Relaxed structures from a DFT study of these cases:
- Al (Fm-3m)
- pseudomorphic Al on Ag(111)

They can include metastable forms and reference structures, such as a clean host or a free molecule. Learned potentials proposed many of the starting structures, and made any amorphous part.

A clean slab (Ag8), relaxed in r2SCAN+rVV10 with the first 2 atoms held:
8
Lattice="2.8829 0 0 1.4414 2.4966 0 0 0 38.5" pbc="T T F"
Ag 1.441 0.832 2
Ag 2.883 1.664 4.354
Ag 0 0 6.705
Ag 1.441 0.832 9.068
Ag 2.883 1.664 11.421
Ag 0 0 13.784
Ag 1.441 0.832 16.135
Ag 2.883 1.664 18.488

Whole layers (Ag8Al), relaxed in r2SCAN+rVV10 with the first 2 atoms held:
9
Lattice="2.8829 0 0 1.4414 2.4966 0 0 0 38.5" pbc="T T F"
Ag 1.441 0.832 2
Ag 2.883 1.664 4.354
Ag 4.322 2.495 6.705
Ag 1.436 0.829 9.066
Ag 2.876 1.66 11.425
Ag 4.316 2.492 13.784
Ag 1.432 0.827 16.145
Ag 2.873 1.659 18.54
Al 4.315 2.491 20.818

Whole layers (Ag8Al), relaxed in r2SCAN+rVV10 with the first 2 atoms held:
9
Lattice="2.8829 0 0 1.4414 2.4966 0 0 0 38.5" pbc="T T F"
Ag 1.441 0.832 2
Ag 2.883 1.664 4.354
Ag 1.441 2.496 6.705
Ag 1.441 0.831 9.066
Ag 2.883 1.662 11.425
Ag 1.441 2.494 13.784
Ag 1.441 0.829 16.145
Ag 2.882 1.661 18.54
Al 1.441 0.829 20.818

A clean slab (Ag8), relaxed in PBEsol with the first 2 atoms held:
8
Lattice="2.8668 0 0 1.4334 2.4827 0 0 0 38.2848" pbc="T T F"
Ag 1.433 0.828 1.989
Ag 2.867 1.655 4.33
Ag 0 0 6.665
Ag 1.433 0.828 9.013
Ag 2.867 1.655 11.352
Ag 0 0 13.701
Ag 1.433 0.828 16.036
Ag 2.867 1.655 18.367

Whole layers (Ag8Al), relaxed in PBEsol with the first 2 atoms held:
9
Lattice="2.8668 0 0 1.4334 2.4827 0 0 0 38.2848" pbc="T T F"
Ag 1.433 0.828 1.989
Ag 2.867 1.655 4.33
Ag 2.867 0.002 6.666
Ag 1.434 0.83 9.012
Ag 2.867 1.659 11.358
Ag 2.867 0.005 13.703
Ag 1.434 0.833 16.049
Ag 2.867 1.661 18.432
Al 1.434 0.833 20.695

A clean slab (Ag8), relaxed in rev-vdW-DF2 with the first 2 atoms held:
8
Lattice="2.9051 0 0 1.4526 2.5159 0 0 0 38.7976" pbc="T T F"
Ag 1.453 0.839 2.015
Ag 2.905 1.677 4.388
Ag 0 0 6.756
Ag 1.453 0.839 9.138
Ag 2.905 1.677 11.509
Ag 0 0 13.891
Ag 1.453 0.839 16.26
Ag 2.905 1.677 18.631

Whole layers (Ag8Al), relaxed in rev-vdW-DF2 with the first 2 atoms held:
9
Lattice="2.9051 0 0 1.4526 2.5159 0 0 0 38.7976" pbc="T T F"
Ag 1.453 0.839 2.015
Ag 2.905 1.677 4.388
Ag 1.452 2.515 6.756
Ag 1.452 0.838 9.134
Ag 2.905 1.676 11.512
Ag 1.452 2.514 13.889
Ag 1.452 0.837 16.267
Ag 2.905 1.675 18.682
Al 1.452 0.837 20.98

A clean slab (Ag8), relaxed in RPBE with the first 2 atoms held:
8
Lattice="2.9775 0 0 1.4888 2.5786 0 0 0 39.7643" pbc="T T F"
Ag 1.489 0.86 2.066
Ag 2.978 1.719 4.497
Ag 0 0 6.925
Ag 1.489 0.86 9.366
Ag 2.978 1.719 11.796
Ag 0 0 14.237
Ag 1.489 0.86 16.665
Ag 2.978 1.719 19.096

Whole layers (Ag8Al), relaxed in RPBE with the first 2 atoms held:
9
Lattice="2.9775 0 0 1.4888 2.5786 0 0 0 39.7643" pbc="T T F"
Ag 1.489 0.86 2.066
Ag 2.978 1.719 4.497
Ag 2.977 0.013 6.921
Ag 1.487 0.884 9.357
Ag 2.975 1.755 11.794
Ag 2.975 0.045 14.23
Ag 1.486 0.911 16.668
Ag 2.974 1.775 19.148
Al 1.485 0.915 21.461

Whole layers (Ag8Al2), relaxed in r2SCAN+rVV10 with the first 2 atoms held:
10
Lattice="2.8829 0 0 1.4414 2.4966 0 0 0 38.5" pbc="T T F"
Ag 1.441 0.832 2
Ag 2.883 1.664 4.354
Ag 1.442 2.491 6.708
Ag 1.442 0.821 9.069
Ag 2.884 1.648 11.43
Ag 1.443 2.476 13.791
Ag 1.443 0.808 16.154
Ag 2.885 1.639 18.535
Al 1.444 0.806 20.743
Al 2.885 1.639 23.023

Whole layers (Ag8Al2), relaxed in r2SCAN+rVV10 with the first 2 atoms held:
10
Lattice="2.8829 0 0 1.4414 2.4966 0 0 0 38.5" pbc="T T F"
Ag 1.441 0.832 2
Ag 2.883 1.664 4.354
Ag 2.885 0.009 6.708
Ag 1.445 0.85 9.068
Ag 2.888 1.69 11.428
Ag 2.889 0.031 13.789
Ag 1.448 0.867 16.154
Ag 2.89 1.701 18.532
Al 1.449 0.868 20.727
Al 2.89 0.037 23.02

Whole layers (Ag8Al2), relaxed in PBEsol with the first 2 atoms held:
10
Lattice="2.8668 0 0 1.4334 2.4827 0 0 0 38.2848" pbc="T T F"
Ag 1.433 0.828 1.989
Ag 2.867 1.655 4.33
Ag 2.867 0.003 6.667
Ag 1.435 0.833 9.012
Ag 2.868 1.662 11.357
Ag 2.869 0.008 13.701
Ag 1.435 0.836 16.05
Ag 2.869 1.663 18.42
Al 1.434 0.829 20.599
Al 0 0 22.914

Whole layers (Ag8Al2), relaxed in rev-vdW-DF2 with the first 2 atoms held:
10
Lattice="2.9051 0 0 1.4526 2.5159 0 0 0 38.7976" pbc="T T F"
Ag 1.453 0.839 2.015
Ag 2.905 1.677 4.388
Ag 1.452 2.512 6.759
Ag 1.451 0.831 9.137
Ag 2.903 1.666 11.516
Ag 1.45 2.502 13.894
Ag 1.45 0.823 16.277
Ag 2.902 1.661 18.676
Al 1.449 0.823 20.878
Al 1.449 2.5 23.202

Whole layers (Ag8Al2), relaxed in RPBE with the first 2 atoms held:
10
Lattice="2.9775 0 0 1.4888 2.5786 0 0 0 39.7643" pbc="T T F"
Ag 1.489 0.86 2.066
Ag 2.978 1.719 4.497
Ag 0 0 6.924
Ag 1.489 0.86 9.36
Ag 2.978 1.72 11.798
Ag 2.978 0.002 14.236
Ag 1.489 0.862 16.682
Ag 2.978 1.721 19.139
Al 1.489 0.861 21.356
Al 2.978 0.002 23.659

Whole layers (Ag8Al3), relaxed in r2SCAN+rVV10 with the first 2 atoms held:
11
Lattice="2.8829 0 0 1.4414 2.4966 0 0 0 38.5" pbc="T T F"
Ag 1.441 0.832 2
Ag 2.883 1.664 4.354
Ag 1.44 2.492 6.709
Ag 1.438 0.822 9.068
Ag 2.878 1.65 11.429
Ag 1.435 2.479 13.791
Ag 1.433 0.812 16.153
Ag 2.873 1.643 18.522
Al 1.431 0.81 20.709
Al 1.431 2.474 22.952
Al 1.43 0.81 25.238

Whole layers (Ag8Al3), relaxed in r2SCAN+rVV10 with the first 2 atoms held:
11
Lattice="2.8829 0 0 1.4414 2.4966 0 0 0 38.5" pbc="T T F"
Ag 1.441 0.832 2
Ag 2.883 1.664 4.354
Ag 4.317 2.493 6.709
Ag 1.427 0.824 9.069
Ag 2.862 1.653 11.429
Ag 4.298 2.481 13.793
Ag 1.411 0.814 16.153
Ag 2.85 1.644 18.524
Al 1.409 0.811 20.706
Al 4.291 2.474 22.931
Al 2.85 1.642 25.196

Whole layers (Ag8Al3), relaxed in PBEsol with the first 2 atoms held:
11
Lattice="2.8668 0 0 1.4334 2.4827 0 0 0 38.2848" pbc="T T F"
Ag 1.433 0.828 1.989
Ag 2.867 1.655 4.33
Ag 0.007 0.003 6.667
Ag 1.447 0.834 9.012
Ag 2.886 1.665 11.357
Ag 0.024 0.012 13.704
Ag 1.46 0.841 16.049
Ag 2.895 1.669 18.409
Al 1.461 0.841 20.577
Al 0.028 0.013 22.825
Al 2.895 1.668 25.116

Whole layers (Ag8Al3), relaxed in rev-vdW-DF2 with the first 2 atoms held:
11
Lattice="2.9051 0 0 1.4526 2.5159 0 0 0 38.7976" pbc="T T F"
Ag 1.453 0.839 2.015
Ag 2.905 1.677 4.388
Ag 0.001 0.001 6.759
Ag 1.454 0.84 9.136
Ag 2.908 1.679 11.513
Ag 0.003 0.002 13.894
Ag 1.456 0.841 16.273
Ag 2.91 1.68 18.662
Al 1.457 0.841 20.847
Al 0.005 0.003 23.091
Al 2.91 1.68 25.392

Whole layers (Ag8Al3), relaxed in RPBE with the first 2 atoms held:
11
Lattice="2.9775 0 0 1.4888 2.5786 0 0 0 39.7643" pbc="T T F"
Ag 1.489 0.86 2.066
Ag 2.978 1.719 4.497
Ag 0.005 0.003 6.925
Ag 1.498 0.865 9.36
Ag 2.991 1.727 11.796
Ag 0.017 0.01 14.239
Ag 1.509 0.871 16.681
Ag 2.999 1.732 19.13
Al 1.511 0.872 21.326
Al 0.022 0.013 23.562
Al 3 1.732 25.847

Whole layers (Ag8Al), relaxed in r2SCAN+rVV10 with the first 2 atoms held:
9
Lattice="2.8829 0 0 1.4414 2.4966 0 0 0 38.5" pbc="T T F"
Ag 1.441 0.832 2
Ag 2.883 1.664 4.354
Ag 4.323 2.496 6.705
Ag 1.44 0.831 9.066
Ag 2.88 1.663 11.422
Ag 4.321 2.495 13.783
Ag 1.438 0.83 16.151
Al 2.879 1.662 18.369
Ag 4.32 2.494 20.58

Whole layers (Ag8Al), relaxed in r2SCAN+rVV10 with the first 2 atoms held:
9
Lattice="2.8829 0 0 1.4414 2.4966 0 0 0 38.5" pbc="T T F"
Ag 1.441 0.832 2
Ag 2.883 1.664 4.354
Ag 0 0 6.707
Ag 1.441 0.832 9.07
Ag 2.883 1.665 11.427
Ag 2.883 0.001 13.789
Ag 1.442 0.833 16.151
Al 2.883 1.665 18.356
Ag 1.441 0.833 20.544

Whole layers (Ag8Al), relaxed in PBEsol with the first 2 atoms held:
9
Lattice="2.8668 0 0 1.4334 2.4827 0 0 0 38.2848" pbc="T T F"
Ag 1.433 0.828 1.989
Ag 2.867 1.655 4.33
Ag 1.433 2.482 6.669
Ag 1.433 0.827 9.018
Ag 2.866 1.654 11.361
Ag 1.433 2.481 13.709
Ag 1.433 0.826 16.062
Al 2.866 1.653 18.253
Ag 1.433 0.826 20.428

Whole layers (Ag8Al), relaxed in rev-vdW-DF2 with the first 2 atoms held:
9
Lattice="2.9051 0 0 1.4526 2.5159 0 0 0 38.7976" pbc="T T F"
Ag 1.453 0.839 2.015
Ag 2.905 1.677 4.388
Ag 1.452 2.515 6.757
Ag 1.452 0.837 9.137
Ag 2.905 1.675 11.511
Ag 1.452 2.514 13.89
Ag 1.452 0.836 16.272
Al 2.905 1.675 18.486
Ag 1.452 0.836 20.69

Whole layers (Ag8Al), relaxed in RPBE with the first 2 atoms held:
9
Lattice="2.9775 0 0 1.4888 2.5786 0 0 0 39.7643" pbc="T T F"
Ag 1.489 0.86 2.066
Ag 2.978 1.719 4.497
Ag 1.489 2.578 6.924
Ag 1.489 0.859 9.364
Ag 2.977 1.72 11.798
Ag 0 0 14.239
Ag 1.489 0.861 16.678
Al 2.978 1.72 18.895
Ag 1.489 0.861 21.101
